Relaxed structures from a DFT study of Cl substituting for Si at the coincidence interface of C54 TiSi2(001) with Si-terminated 3C-SiC(111)

They can include metastable forms and reference structures, such as a clean host or a free molecule. Learned potentials proposed many of the starting structures, and made any amorphous part.

A periodic cell (64 Si and 32 Ti atoms), relaxed in r2SCAN:
96
Lattice="9.5577 0 0 4.7789 8.228 8.5215 4.7789 -8.228 8.5215" pbc="T T T"
Si 3.585 -0.722 2.13
Si 8.363 -0.722 2.13
Si 5.973 0.723 2.131
Si 10.752 0.722 2.131
Ti 3.583 2.054 2.129
Ti 8.362 2.054 2.129
Ti 2.389 -4.11 4.262
Ti 7.168 -4.111 4.262
Si 4.779 -2.779 4.26
Si 9.558 -2.779 4.26
Si 7.167 -1.334 4.261
Si 11.946 -1.334 4.261
Ti 4.779 0.004 4.262
Ti 9.558 0.004 4.262
Si 2.389 1.335 4.26
Si 7.168 1.335 4.26
Si 4.777 2.78 4.261
Si 9.556 2.78 4.261
Si 3.585 -4.836 6.391
Si 8.364 -4.836 6.391
Si 5.973 -3.391 6.392
Si 10.752 -3.391 6.392
Ti 3.584 -2.06 6.39
Ti 8.362 -2.06 6.39
Si 5.974 -0.722 6.39
Si 10.753 -0.723 6.391
Si 8.361 0.723 6.391
Si 13.14 0.723 6.391
Ti 5.973 2.054 6.39
Ti 10.752 2.054 6.39
Si 3.585 3.392 6.391
Si 8.364 3.391 6.391
Si 5.973 4.837 6.392
Si 10.751 4.837 6.391
Ti 3.584 6.168 6.39
Ti 8.363 6.168 6.39
Ti 7.168 -8.224 8.523
Ti 11.947 -8.225 8.523
Si 4.779 -6.894 8.521
Si 9.558 -6.893 8.521
Si 7.166 -5.448 8.522
Si 11.946 -5.448 8.522
Ti 9.558 -4.11 8.523
Ti 14.336 -4.111 8.523
Si 7.168 -2.779 8.521
Si 11.947 -2.779 8.521
Si 9.557 -1.334 8.522
Si 14.335 -1.334 8.522
Ti 7.168 0.003 8.523
Ti 11.947 0.003 8.523
Si 4.779 1.334 8.521
Si 9.558 1.335 8.521
Si 7.166 2.78 8.522
Si 11.946 2.78 8.522
Ti 9.557 4.117 8.523
Ti 14.336 4.117 8.523
Si 7.168 5.449 8.521
Si 11.947 5.449 8.521
Si 9.556 6.894 8.522
Si 14.335 6.894 8.522
Si 5.974 -4.836 10.652
Si 10.753 -4.836 10.652
Si 8.362 -3.391 10.652
Si 13.141 -3.391 10.652
Ti 5.973 -2.06 10.651
Ti 10.752 -2.06 10.65
Si 8.364 -0.722 10.651
Si 13.143 -0.723 10.651
Si 5.973 0.722 10.653
Si 10.752 0.723 10.652
Ti 8.362 2.054 10.65
Ti 13.141 2.054 10.651
Si 5.974 3.391 10.652
Si 10.753 3.391 10.652
Si 8.362 4.837 10.652
Si 13.141 4.837 10.653
Ti 5.973 6.168 10.651
Ti 10.752 6.168 10.65
Ti 7.168 -4.111 12.783
Ti 11.947 -4.11 12.784
Si 9.558 -2.78 12.781
Si 14.337 -2.779 12.781
Si 11.946 -1.334 12.782
Si 16.725 -1.334 12.782
Ti 9.558 0.003 12.784
Ti 14.337 0.004 12.784
Si 7.169 1.335 12.782
Si 11.947 1.334 12.782
Si 9.556 2.78 12.783
Si 14.335 2.779 12.783
Si 10.753 -0.723 14.912
Si 15.532 -0.722 14.912
Si 13.141 0.723 14.913
Si 17.92 0.722 14.914
Ti 10.752 2.054 14.911
Ti 15.531 2.054 14.911

A periodic cell (1 Cl, 63 Si and 32 Ti atoms), relaxed in r2SCAN:
96
Lattice="9.5577 0 0 4.7789 8.228 8.5215 4.7789 -8.228 8.5215" pbc="T T T"
Si 3.592 -0.74 2.128
Si 8.357 -0.735 2.13
Si 1.196 0.71 2.135
Si 5.966 0.717 2.126
Ti 3.588 2.039 2.126
Ti 8.365 2.036 2.134
Si 9.375 -2.721 4.057
Si 2.391 -1.296 4.248
Ti 11.919 -4.107 4.311
Si 4.761 -2.791 4.275
Si 7.131 -1.318 4.273
Ti 4.775 -0.006 4.263
Ti 9.55 -0.017 4.263
Si 7.159 1.326 4.255
Si 11.948 1.324 4.264
Si 4.776 2.771 4.257
Si 9.553 2.766 4.267
Ti 2.39 4.108 4.258
Ti 7.161 4.103 4.274
Ti 10.75 -6.127 6.391
Si 3.687 -4.935 6.384
Si 8.259 -4.934 6.396
Si 5.972 -3.395 6.391
Cl 10.753 -3.38 6.393
Ti 8.404 -2.098 6.373
Ti 13.096 -2.099 6.407
Si 5.972 -0.718 6.39
Si 10.75 -0.589 6.391
Si 3.593 0.725 6.396
Si 8.351 0.727 6.387
Ti 5.971 2.045 6.39
Ti 10.751 2.069 6.39
Si 3.583 3.381 6.387
Si 8.361 3.381 6.394
Si 5.973 4.83 6.392
Si 10.751 4.819 6.392
Ti 8.362 6.158 6.389
Ti 13.139 6.158 6.391
Si 9.562 -6.906 8.513
Si 14.334 -6.92 8.528
Si 7.149 -5.468 8.54
Si 11.969 -5.466 8.544
Ti 4.786 -4.114 8.533
Ti 9.582 -4.107 8.473
Si 7.182 -2.792 8.506
Si 4.812 -1.317 8.509
Si 9.55 -1.295 8.535
Ti 7.168 -0.007 8.519
Ti 11.95 -0.017 8.52
Si 4.783 1.327 8.525
Si 9.552 1.324 8.516
Si 7.167 2.77 8.525
Si 11.948 2.766 8.516
Ti 4.782 4.103 8.509
Ti 9.554 4.107 8.526
Si 7.168 5.434 8.518
Si 11.927 5.456 8.503
Si 9.554 6.889 8.522
Si 14.332 6.873 8.52
Ti 7.168 8.215 8.525
Ti 11.943 8.215 8.522
Si 12.128 -2.719 8.725
Si 10.752 -4.847 10.646
Si 8.371 -3.406 10.637
Ti 5.983 -2.074 10.649
Si 13.145 -0.734 10.65
Si 10.748 0.709 10.648
Ti 13.136 2.037 10.647
Si 10.746 3.373 10.643
Si 13.08 4.772 10.576
Ti 5.979 6.159 10.635
Si 5.979 -4.856 10.659
Si 13.201 -3.456 10.728
Ti 10.742 -2.068 10.666
Si 8.352 -0.74 10.652
Si 5.977 0.717 10.656
Ti 8.354 2.039 10.655
Si 15.529 3.38 10.656
Si 8.351 4.82 10.668
Ti 10.738 6.153 10.652
Si 9.554 -2.795 12.784
Si 14.353 -2.773 12.798
Si 11.947 -1.354 12.783
Si 7.168 -1.339 12.781
Ti 9.555 -0.014 12.779
Ti 14.338 -0.014 12.782
Si 11.945 1.308 12.774
Si 16.717 1.322 12.789
Si 9.573 2.759 12.762
Si 14.312 2.762 12.761
Ti 11.937 4.113 12.771
Si 10.751 -0.739 14.912
Si 15.529 -0.731 14.912
Si 13.144 0.696 14.909
Si 17.917 0.694 14.916
Ti 10.751 2.026 14.912

A periodic cell (28 C, 1 Cl, 69 Si and 21 Ti atoms), relaxed in r2SCAN with the first 23 atoms held:
119
Lattice="7.1153 4.1324 0 -7.1577 4.1324 0 -0.29 -1.2874 25.1803" pbc="T T T"
Si -1.06 2.913 21.237
Si 0.956 5.28 21.221
Si -0.024 -0.039 21.256
Si 2.013 2.316 21.264
Si -4.133 3.515 21.3
Si 4.022 4.667 21.301
Si -2.12 5.855 21.264
C 3.356 1.147 21.791
C 0.277 1.771 21.862
C -2.76 2.281 21.937
C -5.852 2.922 21.937
C 5.426 3.492 21.93
C 2.333 4.121 21.936
C -0.731 4.649 21.858
Ti -1.344 1.059 23.666
Si -1.376 4.418 23.725
Si 1.046 -0.406 23.824
Si 0.933 2.021 23.757
Si 5.71 2.688 23.832
Si -3.173 2.805 23.844
Si 2.775 3.618 23.831
Ti 0.907 5.341 23.764
Ti 3.352 1.139 23.972
Ti 0.111 4.529 0.612
Si -2.276 3.033 0.739
Ti -4.566 4.494 0.729
Ti 4.786 4.537 0.736
Si 2.524 5.997 0.742
Si 0.158 1.785 0.761
Si 0.049 7.26 0.792
Si 2.435 3.097 0.886
Si -2.23 5.945 0.881
Si 0.14 3.142 2.844
Si 0.21 5.901 2.846
Ti 0.197 0.395 2.895
Si -2.14 1.774 2.898
Si 2.591 1.751 2.903
Si -4.615 3.134 2.9
Si 4.922 3.159 2.914
Ti -2.2 4.493 2.898
Ti 2.553 4.551 2.898
Si -0.99 1.088 5.001
Ti -3.351 2.486 5.03
Ti 1.395 2.479 5.002
Si -5.716 3.858 4.989
Si -0.937 3.895 5.009
Si 3.791 3.862 5.028
Si -3.387 5.231 5.029
Si 1.346 5.196 5.005
Ti -0.986 6.599 5.004
Si 1.488 1.042 7.102
Ti -0.936 2.493 7.1
Si 1.498 3.885 7.134
Si 6.232 3.895 7.088
Ti 1.476 6.59 7.092
Ti 3.84 2.49 7.179
Si -3.283 3.915 7.159
Si -0.997 5.216 7.168
Si 3.812 5.21 7.151
Si 0.409 1.847 9.053
Si 0.179 7.182 9.084
Si -2.169 3.151 9.265
Si 2.645 3.187 9.334
Ti 0.298 4.572 9.313
Ti 5.112 4.619 9.295
Si 2.73 5.965 9.261
Ti -4.503 4.599 9.376
Si -2.065 6.079 9.405
Si 0.453 0.335 10.943
Cl 0.286 3.387 11.45
Ti -1.952 4.514 11.375
Si 0.328 6.146 11.417
Si -2.28 1.819 11.515
Si 3.142 2.076 11.49
Si -4.303 3.152 11.498
Ti 2.499 4.626 11.489
Ti 5.393 3.457 11.916
Si -0.057 -0.04 13.749
Si 2.005 2.271 13.69
Si -1.225 2.855 13.732
Si 0.876 5.32 13.748
Si -4.208 3.489 13.815
Si 3.978 4.724 13.763
Si -2.196 5.776 13.753
C 0.248 1.743 14.296
C 5.324 3.473 14.31
C 2.259 4.09 14.292
C -5.896 2.913 14.432
C -0.792 4.636 14.354
C -2.858 2.313 14.47
C -3.863 5.246 14.451
Si 0.262 1.73 16.223
Si 5.344 3.49 16.223
Si 2.279 4.091 16.229
Si -2.818 2.313 16.309
Si -5.877 2.907 16.29
Si -0.785 4.662 16.254
Si -3.845 5.264 16.299
C 1.613 0.548 16.891
C -1.433 1.124 16.856
C -4.513 1.712 16.894
C 3.649 2.92 16.86
C 0.589 3.495 16.853
C -2.476 4.086 16.902
C -0.461 6.442 16.864
Si 0.6 3.49 18.744
Si 1.639 0.551 18.774
Si -1.419 1.126 18.751
Si -4.48 1.718 18.772
Si 3.667 2.915 18.758
Si -2.464 4.09 18.777
Si -0.443 6.454 18.751
C -0.054 -0.042 19.375
C 1.964 2.336 19.368
C -1.103 2.898 19.359
C -4.158 3.479 19.393
C 4.008 4.672 19.4
C 0.932 5.267 19.365
C -2.119 5.87 19.372

A periodic cell (28 C, 1 Cl, 69 Si and 21 Ti atoms), relaxed in r2SCAN with the first 23 atoms held:
119
Lattice="7.1153 4.1324 0 -7.1577 4.1324 0 -0.29 -1.2874 25.1803" pbc="T T T"
Si -1.06 2.913 21.237
Si 0.956 5.28 21.221
Si -0.024 -0.039 21.256
Si 2.013 2.316 21.264
Si -4.133 3.515 21.3
Si 4.022 4.667 21.301
Si -2.12 5.855 21.264
C 3.356 1.147 21.791
C 0.277 1.771 21.862
C -2.76 2.281 21.937
C -5.852 2.922 21.937
C 5.426 3.492 21.93
C 2.333 4.121 21.936
C -0.731 4.649 21.858
Ti -1.344 1.059 23.666
Si -1.376 4.418 23.725
Si 1.046 -0.406 23.824
Si 0.933 2.021 23.757
Si 5.71 2.688 23.832
Si -3.173 2.805 23.844
Si 2.775 3.618 23.831
Ti 0.907 5.341 23.764
Ti 3.352 1.139 23.972
Ti 0.062 4.532 0.612
Si -2.323 3.038 0.734
Ti -4.607 4.506 0.732
Ti 4.743 4.549 0.721
Si 2.477 5.999 0.744
Si 0.113 1.797 0.766
Si 0.003 7.274 0.786
Si 2.389 3.112 0.881
Si -2.273 5.958 0.884
Si -0.022 3.168 2.844
Ti 0.038 0.416 2.899
Si -2.295 1.787 2.892
Si 2.419 1.778 2.901
Si -4.794 3.162 2.891
Si 4.758 3.192 2.9
Ti -2.363 4.514 2.893
Ti 2.378 4.581 2.9
Si 0.046 5.927 2.855
Si -1.176 1.131 4.995
Ti -3.535 2.542 4.993
Ti 1.21 2.527 4.999
Si -5.884 3.906 5.024
Si -1.127 3.941 5.01
Si 3.603 3.917 5.004
Si -3.577 5.28 5.008
Si 1.16 5.268 5.04
Ti -1.177 6.649 5.001
Si 1.156 1.126 7.13
Ti -1.199 2.537 7.09
Ti 3.566 2.562 7.138
Si 5.967 3.945 7.093
Si -3.605 3.963 7.111
Si 3.482 5.295 7.07
Si 1.181 3.917 7.151
Si -1.267 5.288 7.166
Ti 1.111 6.681 7.216
Si -2.436 3.333 9.109
Ti 4.692 4.642 9.137
Si 0.062 1.859 9.201
Si 2.415 6.009 9.246
Si 2.304 3.197 9.3
Ti -4.755 4.641 9.341
Ti -0.026 4.577 9.309
Si -2.399 6.102 9.313
Si -0.188 7.516 9.398
Cl -2.269 1.351 11.278
Ti -2.257 4.608 11.301
Si 0.702 0.414 11.403
Si 2.901 2.102 11.435
Si -4.552 3.151 11.435
Si 0.084 3.189 11.442
Ti 2.483 4.636 11.396
Si 0.242 5.774 11.562
Ti 5.389 3.167 11.715
Si 0.095 -0.104 13.73
Si 2.092 2.2 13.734
Si -0.949 2.901 13.713
Si -4.058 3.423 13.747
Si 4.008 4.599 13.759
Si 0.991 5.22 13.805
Si -2.051 5.694 13.754
C 5.45 3.419 14.247
C -2.674 2.244 14.317
C 0.368 1.665 14.361
C -5.755 2.842 14.417
C 2.344 3.989 14.387
C -3.745 5.173 14.437
C -0.668 4.612 14.46
Si -2.708 2.264 16.231
Si 5.432 3.444 16.207
Si 0.348 1.678 16.256
Si -5.779 2.863 16.282
Si 2.356 4.029 16.272
Si -0.699 4.626 16.305
Si -3.759 5.207 16.29
C -1.36 1.078 16.845
C 1.699 0.501 16.901
C -4.412 1.673 16.869
C 3.738 2.865 16.859
C 0.661 3.447 16.895
C -2.402 4.03 16.895
C -0.373 6.414 16.873
Si -1.38 1.101 18.747
Si 1.69 0.524 18.779
Si -4.422 1.697 18.761
Si 3.721 2.882 18.758
Si 0.645 3.461 18.765
Si -2.422 4.055 18.773
Si -0.393 6.438 18.755
C -0.014 -0.058 19.377
C 2.009 2.312 19.373
C -1.067 2.872 19.363
C -4.117 3.455 19.398
C 4.047 4.647 19.398
C 0.979 5.25 19.362
C -2.074 5.842 19.371

A periodic cell (28 C, 1 Cl, 69 Si and 21 Ti atoms), relaxed in r2SCAN with the first 23 atoms held:
119
Lattice="7.1153 4.1324 0 -7.1577 4.1324 0 -0.29 -1.2874 25.1803" pbc="T T T"
Si -1.06 2.913 21.237
Si 0.956 5.28 21.221
Si -0.024 -0.039 21.256
Si 2.013 2.316 21.264
Si -4.133 3.515 21.3
Si 4.022 4.667 21.301
Si -2.12 5.855 21.264
C 3.356 1.147 21.791
C 0.277 1.771 21.862
C -2.76 2.281 21.937
C -5.852 2.922 21.937
C 5.426 3.492 21.93
C 2.333 4.121 21.936
C -0.731 4.649 21.858
Ti -1.344 1.059 23.666
Si -1.376 4.418 23.725
Si 1.046 -0.406 23.824
Si 0.933 2.021 23.757
Si 5.71 2.688 23.832
Si -3.173 2.805 23.844
Si 2.775 3.618 23.831
Ti 0.907 5.341 23.764
Ti 3.352 1.139 23.972
Ti 0.026 4.452 0.611
Si -2.355 2.965 0.727
Ti -4.638 4.432 0.733
Ti 4.714 4.475 0.724
Si 0.092 1.716 0.768
Si 2.446 5.928 0.752
Si -0.022 7.197 0.785
Si 2.363 3.035 0.878
Si -2.3 5.884 0.886
Si -0.03 3.062 2.841
Ti 0.029 0.313 2.904
Si -2.304 1.69 2.899
Si 2.419 1.678 2.905
Si -4.796 3.062 2.897
Si 4.745 3.089 2.905
Ti -2.369 4.412 2.891
Ti 2.378 4.476 2.9
Si 0.038 5.822 2.851
Si -1.217 0.947 5.005
Ti 1.173 2.348 4.997
Ti -3.57 2.355 5.01
Si -5.929 3.728 5.026
Si 3.57 3.733 5.021
Si -1.163 3.758 5.01
Si -3.611 5.095 5.019
Si 1.13 5.084 5.015
Ti -1.21 6.471 4.999
Si 1.143 0.926 7.122
Ti -1.214 2.341 7.103
Si -3.603 3.747 7.143
Si 1.163 3.732 7.11
Si 5.935 3.726 7.115
Si -1.291 5.085 7.141
Si 3.48 5.088 7.106
Ti 3.527 2.342 7.166
Ti 1.1 6.456 7.174
Si 0.021 1.588 9.193
Si -2.487 2.94 9.187
Ti -0.077 4.32 9.246
Ti 4.635 4.363 9.185
Si 2.194 2.968 9.317
Ti -4.781 4.405 9.327
Si 2.295 5.727 9.283
Si -2.401 5.841 9.331
Si -0.193 7.206 9.295
Si -2.44 1.547 11.299
Si 3.096 2.016 11.325
Ti -2.429 4.294 11.345
Si -4.408 2.769 11.477
Si -0.133 3.13 11.482
Si -0.024 5.548 11.467
Ti 5.387 3.223 11.636
Ti 2.277 4.348 11.615
Cl 0.465 0.275 11.902
Si 2.069 2.353 13.674
Si 4.12 4.759 13.653
Si 0.943 5.352 13.75
Si -2.067 5.789 13.704
Si -0.973 2.988 13.75
Si -4.069 3.511 13.755
Si 0.072 0.018 13.967
C 5.454 3.507 14.265
C 2.38 4.155 14.257
C 0.371 1.79 14.409
C -2.68 2.357 14.369
C -5.771 2.944 14.434
C -0.685 4.714 14.45
C -3.77 5.296 14.39
Si 5.419 3.512 16.224
Si 2.363 4.126 16.205
Si 0.352 1.772 16.289
Si -2.715 2.342 16.253
Si -5.78 2.93 16.304
Si -0.706 4.709 16.296
Si -3.77 5.291 16.263
C 3.72 2.943 16.837
C 1.7 0.572 16.903
C -1.361 1.149 16.856
C -4.416 1.74 16.868
C 0.674 3.538 16.875
C -2.41 4.111 16.886
C -0.378 6.483 16.882
Si 1.692 0.565 18.783
Si -1.38 1.144 18.753
Si -4.425 1.734 18.763
Si 3.711 2.928 18.751
Si 0.651 3.513 18.756
Si -2.426 4.104 18.768
Si -0.396 6.479 18.762
C -0.014 -0.022 19.378
C 2.006 2.351 19.368
C -1.065 2.915 19.353
C -4.117 3.488 19.393
C 4.045 4.682 19.395
C 0.978 5.288 19.364
C -2.082 5.883 19.366

A periodic cell (28 C, 1 Cl, 69 Si and 21 Ti atoms), relaxed in r2SCAN with the first 23 atoms held:
119
Lattice="7.1153 4.1324 0 -7.1577 4.1324 0 -0.29 -1.2874 25.1803" pbc="T T T"
Si -1.06 2.913 21.237
Si 0.956 5.28 21.221
Si -0.024 -0.039 21.256
Si 2.013 2.316 21.264
Si -4.133 3.515 21.3
Si 4.022 4.667 21.301
Si -2.12 5.855 21.264
C 3.356 1.147 21.791
C 0.277 1.771 21.862
C -2.76 2.281 21.937
C -5.852 2.922 21.937
C 5.426 3.492 21.93
C 2.333 4.121 21.936
C -0.731 4.649 21.858
Ti -1.344 1.059 23.666
Si -1.376 4.418 23.725
Si 1.046 -0.406 23.824
Si 0.933 2.021 23.757
Si 5.71 2.688 23.832
Si -3.173 2.805 23.844
Si 2.775 3.618 23.831
Ti 0.907 5.341 23.764
Ti 3.352 1.139 23.972
Ti 0.087 4.535 0.607
Si -2.3 3.038 0.734
Ti -4.586 4.505 0.727
Ti 4.763 4.548 0.723
Si 2.501 6.002 0.739
Si 0.136 1.795 0.759
Si 0.027 7.274 0.785
Si 2.409 3.109 0.877
Si -2.252 5.958 0.878
Si 0.05 3.164 2.835
Si 0.119 5.92 2.844
Ti 0.111 0.413 2.891
Si -2.221 1.787 2.89
Si 2.505 1.77 2.894
Si -4.709 3.155 2.888
Si 4.836 3.183 2.901
Ti -2.289 4.512 2.886
Ti 2.46 4.571 2.891
Si -1.093 1.117 4.996
Ti -3.443 2.53 5.002
Ti 1.301 2.518 4.981
Si -5.794 3.904 4.993
Si -1.034 3.941 4.992
Si 3.694 3.896 5.006
Si -3.482 5.27 5.017
Si 1.254 5.255 5.007
Ti -1.081 6.65 4.997
Si 1.298 1.106 7.106
Ti -1.095 2.548 7.075
Si -3.464 3.947 7.138
Si 1.358 3.912 7.093
Si 6.122 3.939 7.12
Si -1.149 5.28 7.145
Si 3.671 5.265 7.095
Ti 1.271 6.666 7.133
Ti 3.71 2.534 7.163
Si 0.244 2.074 9.062
Si 2.599 5.993 9.144
Si -2.269 3.235 9.216
Ti 4.927 4.632 9.213
Ti 0.194 4.67 9.208
Si 2.52 3.258 9.294
Si 0.017 7.3 9.349
Ti -4.677 4.657 9.37
Si -2.195 6.078 9.381
Si 0.345 0.746 11.01
Si 0.281 3.344 11.333
Ti 2.562 4.722 11.344
Si -1.842 1.793 11.35
Ti -2.163 4.487 11.363
Si 3.006 2.176 11.48
Si 0.109 5.751 11.516
Ti 5.412 3.39 11.811
Cl -4.258 3.161 11.856
Si -0.002 -0.101 13.702
Si 2.05 2.24 13.691
Si -1.083 2.904 13.687
Si 4.024 4.661 13.723
Si -2.12 5.691 13.726
Si 0.936 5.225 13.767
Si -4.132 3.43 14.011
C 0.303 1.687 14.29
C 5.381 3.418 14.274
C 2.325 4.034 14.341
C -2.751 2.271 14.426
C -5.834 2.857 14.423
C -0.718 4.623 14.438
C -3.809 5.191 14.456
Si 0.305 1.694 16.218
Si 5.387 3.452 16.206
Si 2.324 4.053 16.244
Si -2.751 2.275 16.299
Si -5.839 2.872 16.3
Si -0.736 4.635 16.292
Si -3.798 5.232 16.312
C -1.388 1.085 16.85
C 1.654 0.517 16.893
C -4.461 1.685 16.887
C 3.696 2.885 16.863
C 0.63 3.457 16.87
C -2.434 4.051 16.912
C -0.419 6.421 16.876
Si 1.664 0.534 18.778
Si -1.394 1.106 18.751
Si -4.451 1.702 18.771
Si 3.696 2.894 18.761
Si 0.625 3.467 18.752
Si -2.441 4.068 18.783
Si -0.417 6.441 18.758
C -0.032 -0.055 19.378
C 1.989 2.32 19.37
C -1.082 2.879 19.361
C -4.138 3.463 19.396
C 4.03 4.655 19.398
C 0.956 5.252 19.363
C -2.096 5.852 19.374

A periodic cell (28 C, 1 Cl, 69 Si and 21 Ti atoms), relaxed in r2SCAN with the first 23 atoms held:
119
Lattice="7.1153 4.1324 0 -7.1577 4.1324 0 -0.29 -1.2874 25.1803" pbc="T T T"
Si -1.06 2.913 21.237
Si 0.956 5.28 21.221
Si -0.024 -0.039 21.256
Si 2.013 2.316 21.264
Si -4.133 3.515 21.3
Si 4.022 4.667 21.301
Si -2.12 5.855 21.264
C 3.356 1.147 21.791
C 0.277 1.771 21.862
C -2.76 2.281 21.937
C -5.852 2.922 21.937
C 5.426 3.492 21.93
C 2.333 4.121 21.936
C -0.731 4.649 21.858
Ti -1.344 1.059 23.666
Si -1.376 4.418 23.725
Si 1.046 -0.406 23.824
Si 0.933 2.021 23.757
Si 5.71 2.688 23.832
Si -3.173 2.805 23.844
Si 2.775 3.618 23.831
Ti 0.907 5.341 23.764
Ti 3.352 1.139 23.972
Ti 0.045 4.495 0.613
Si -2.338 3.004 0.734
Ti -4.622 4.472 0.74
Ti 4.729 4.515 0.726
Si 0.104 1.76 0.771
Si 2.462 5.965 0.752
Si -0.009 7.235 0.789
Si 2.376 3.078 0.884
Si -2.287 5.925 0.887
Si -0.028 3.118 2.846
Ti 0.036 0.365 2.902
Si -2.304 1.745 2.899
Si 2.42 1.733 2.912
Si -4.793 3.113 2.903
Si 4.752 3.145 2.907
Ti -2.369 4.468 2.895
Ti 2.375 4.532 2.912
Si 0.043 5.879 2.858
Si -1.189 1.05 4.992
Ti 1.193 2.45 5.004
Ti -3.552 2.457 5.018
Si -5.907 3.814 5.036
Si 3.589 3.827 5.02
Si -1.139 3.866 5.008
Si -3.597 5.184 5.032
Ti -1.196 6.558 5.007
Si 1.143 5.193 5.053
Si 1.161 1.031 7.119
Ti -1.22 2.459 7.075
Si 5.928 3.852 7.08
Si 3.468 5.195 7.105
Ti 3.554 2.454 7.168
Si 1.174 3.836 7.151
Si -3.582 3.854 7.166
Si -1.268 5.185 7.187
Ti 1.1 6.589 7.238
Si 0.007 1.752 9.114
Si -2.445 3.04 9.219
Ti 4.658 4.49 9.169
Si 2.28 3.055 9.336
Ti -0.025 4.386 9.349
Si 2.403 5.858 9.3
Si -2.407 5.953 9.32
Si -0.188 7.583 9.329
Ti -4.782 4.481 9.383
Si -2.475 1.612 11.32
Ti -2.211 4.393 11.348
Si 0.629 0.423 11.389
Si 3.037 1.981 11.408
Si 0.02 2.759 11.41
Cl -0.156 5.615 11.446
Si -4.431 2.987 11.526
Ti 2.283 4.458 11.553
Ti 5.388 3.325 11.692
Si 0.1 -0.054 13.739
Si 2.082 2.272 13.699
Si -0.984 2.928 13.705
Si 4.107 4.708 13.678
Si -4.083 3.475 13.78
Si 1.052 5.262 13.837
Si -2.112 5.74 13.756
C 5.455 3.454 14.237
C 0.363 1.721 14.349
C 2.421 4.053 14.334
C -2.685 2.314 14.368
C -5.774 2.889 14.439
C -0.655 4.673 14.393
C -3.78 5.233 14.443
Si 0.346 1.715 16.248
Si 5.429 3.477 16.201
Si 2.378 4.071 16.244
Si -2.715 2.304 16.251
Si -5.791 2.896 16.298
Si -0.695 4.668 16.268
Si -3.77 5.251 16.294
C -1.36 1.11 16.843
C 1.693 0.536 16.903
C -4.417 1.705 16.872
C 3.738 2.902 16.86
C 0.67 3.488 16.861
C -2.398 4.073 16.884
C -0.382 6.443 16.871
Si -1.378 1.12 18.746
Si 0.648 3.486 18.748
Si 1.688 0.544 18.781
Si -4.424 1.715 18.762
Si 3.72 2.905 18.76
Si -2.419 4.08 18.767
Si -0.397 6.454 18.755
C -0.015 -0.043 19.376
C 2.007 2.332 19.368
C -1.063 2.892 19.354
C -4.115 3.473 19.392
C 4.048 4.665 19.398
C 0.977 5.266 19.36
C -2.077 5.86 19.371

A periodic cell (28 C, 1 Cl, 69 Si and 21 Ti atoms), relaxed in r2SCAN with the first 23 atoms held:
119
Lattice="7.1153 4.1324 0 -7.1577 4.1324 0 -0.29 -1.2874 25.1803" pbc="T T T"
Si -1.06 2.913 21.237
Si 0.956 5.28 21.221
Si -0.024 -0.039 21.256
Si 2.013 2.316 21.264
Si -4.133 3.515 21.3
Si 4.022 4.667 21.301
Si -2.12 5.855 21.264
C 3.356 1.147 21.791
C 0.277 1.771 21.862
C -2.76 2.281 21.937
C -5.852 2.922 21.937
C 5.426 3.492 21.93
C 2.333 4.121 21.936
C -0.731 4.649 21.858
Ti -1.344 1.059 23.666
Si -1.376 4.418 23.725
Si 1.046 -0.406 23.824
Si 0.933 2.021 23.757
Si 5.71 2.688 23.832
Si -3.173 2.805 23.844
Si 2.775 3.618 23.831
Ti 0.907 5.341 23.764
Ti 3.352 1.139 23.972
Ti 0.075 4.514 0.607
Si -2.31 3.018 0.73
Ti -4.595 4.486 0.725
Ti 4.754 4.529 0.723
Si 2.491 5.986 0.74
Si 0.128 1.773 0.757
Si 0.02 7.255 0.784
Si 2.402 3.089 0.875
Si -2.262 5.939 0.877
Si 0.047 3.135 2.834
Si 0.104 5.894 2.841
Ti 0.103 0.389 2.89
Si 2.496 1.745 2.888
Si -2.227 1.763 2.889
Si -4.716 3.134 2.888
Si 4.83 3.158 2.899
Ti -2.291 4.482 2.881
Ti 2.453 4.548 2.887
Si -1.106 1.079 4.995
Ti -3.464 2.482 5.001
Ti 1.286 2.468 4.979
Si -5.818 3.859 4.996
Si -1.049 3.878 4.995
Si 3.671 3.864 4.995
Si -3.503 5.207 4.995
Si 1.242 5.223 4.991
Ti -1.104 6.596 4.998
Si 1.276 1.054 7.112
Ti -1.082 2.481 7.098
Ti 3.691 2.477 7.093
Si -3.452 3.895 7.142
Si 1.288 3.878 7.069
Si 6.099 3.893 7.107
Si -1.17 5.207 7.145
Si 3.648 5.227 7.103
Ti 1.255 6.616 7.123
Si 2.462 3.271 9.095
Si 0.25 1.957 9.164
Si -2.274 3.131 9.231
Ti 4.87 4.55 9.215
Si 2.528 5.961 9.2
Ti -4.685 4.544 9.334
Ti 0.128 4.563 9.257
Si -2.273 6.003 9.332
Si -0.081 7.193 9.273
Si 0.295 0.524 11.048
Si -2.443 1.726 11.344
Ti 2.386 4.551 11.309
Si -4.485 3.013 11.448
Si -0.009 3.247 11.426
Ti -2.348 4.501 11.368
Si 0.08 5.758 11.508
Cl 2.964 2.217 11.791
Ti 5.304 3.34 11.843
Si -0.015 -0.082 13.702
Si -1.047 2.945 13.684
Si 4.037 4.734 13.72
Si -4.133 3.483 13.759
Si 0.921 5.272 13.756
Si -2.082 5.704 13.79
Si 2.038 2.286 13.933
C 0.303 1.697 14.32
C 5.376 3.452 14.285
C 2.332 4.085 14.333
C -2.74 2.33 14.386
C -5.833 2.893 14.394
C -0.7 4.637 14.47
C -3.808 5.232 14.464
Si 5.385 3.474 16.213
Si 0.299 1.7 16.256
Si -2.757 2.31 16.265
Si -5.833 2.896 16.269
Si 2.329 4.082 16.263
Si -0.729 4.655 16.31
Si -3.797 5.243 16.317
C 1.657 0.528 16.899
C -1.401 1.11 16.851
C -4.459 1.713 16.873
C 3.696 2.903 16.87
C 0.636 3.472 16.88
C -2.434 4.07 16.911
C -0.414 6.443 16.875
Si 1.664 0.54 18.781
Si -1.401 1.12 18.752
Si -4.45 1.717 18.764
Si 3.696 2.905 18.766
Si 0.628 3.477 18.76
Si -2.442 4.079 18.783
Si -0.415 6.455 18.756
C -0.035 -0.043 19.378
C 1.989 2.326 19.373
C -1.083 2.89 19.361
C -4.137 3.471 19.397
C 4.027 4.666 19.398
C 0.958 5.263 19.361
C -2.094 5.861 19.373
